Relaxed surfaces of HfTiN2 (R-3m)

Miller indices refer to the conventional cell with roughly a = 3.1 Å, c = 15.1 Å. A slab's termination, or an adsorbate's site, needn't be the most stable one. Unless it was free, the lattice is the bulk crystal's, which may come from another functional.

A (10-14) slab with CO added as an adsorbate (CHf8N16OTi8), relaxed in RPBE with the first 16 atoms held:
34
Lattice="-6.3045 0 0 -3.1522 -6.2553 0 0 0 21.7075" pbc="T T F"
N -6.304 -3.174 6.232
N -3.152 -3.174 6.232
N -6.304 -0.098 6.212
N -3.152 -0.098 6.212
Hf -7.881 -4.787 6.335
Hf -4.728 -4.787 6.335
Ti -4.728 -1.585 6.444
Ti -1.576 -1.585 6.444
N -7.881 -4.786 8.455
N -4.728 -4.786 8.455
Hf -6.304 -3.18 8.529
Hf -3.152 -3.18 8.529
N -4.728 -1.584 8.468
N -1.576 -1.584 8.468
Ti -6.304 -0.084 8.478
Ti -3.152 -0.084 8.478
N -6.304 -6.239 10.708
Ti -7.828 -4.713 10.749
Ti -4.781 -4.713 10.749
N -6.304 -3.169 10.746
N -3.152 -3.198 10.745
Hf -4.715 -1.561 10.689
Hf -1.59 -1.561 10.689
N -3.152 -6.231 10.766
Ti -6.305 -3.169 12.767
Ti -3.152 -3.191 12.757
Hf -3.152 -6.243 12.89
N -4.748 -1.62 12.948
N -1.557 -1.62 12.948
Hf -6.304 -6.228 13.011
N -7.905 -4.648 12.953
N -4.704 -4.648 12.953
C -6.303 -6.117 15.309
O -6.302 -6.008 16.465

A (10-14) slab with CO added as an adsorbate (CHf8N16OTi8), relaxed in RPBE with the first 16 atoms held:
34
Lattice="-6.3045 0 0 -3.1522 -6.2553 0 0 0 21.7075" pbc="T T F"
N -6.304 -3.174 6.232
N -3.152 -3.174 6.232
N -6.304 -0.098 6.212
N -3.152 -0.098 6.212
Hf -7.881 -4.787 6.335
Hf -4.728 -4.787 6.335
Ti -4.728 -1.585 6.444
Ti -1.576 -1.585 6.444
N -7.881 -4.786 8.455
N -4.728 -4.786 8.455
Hf -6.304 -3.18 8.529
Hf -3.152 -3.18 8.529
N -4.728 -1.584 8.468
N -1.576 -1.584 8.468
Ti -6.304 -0.084 8.478
Ti -3.152 -0.084 8.478
N -3.152 -3.185 10.729
Hf -4.719 -1.605 10.695
Hf -1.586 -1.605 10.695
N -6.305 -6.237 10.755
N -3.152 -6.242 10.758
Ti -7.916 -4.67 10.75
Ti -4.693 -4.67 10.751
N -6.305 -3.196 10.752
Ti -6.304 -3.183 12.771
Hf -6.305 -6.246 12.871
Hf -3.153 -6.25 12.883
Ti -3.153 -3.189 12.901
N -7.848 -4.694 12.952
N -4.762 -4.694 12.951
N -4.76 -1.576 12.954
N -1.545 -1.576 12.954
C -3.157 -3.224 15.041
O -3.162 -3.281 16.202
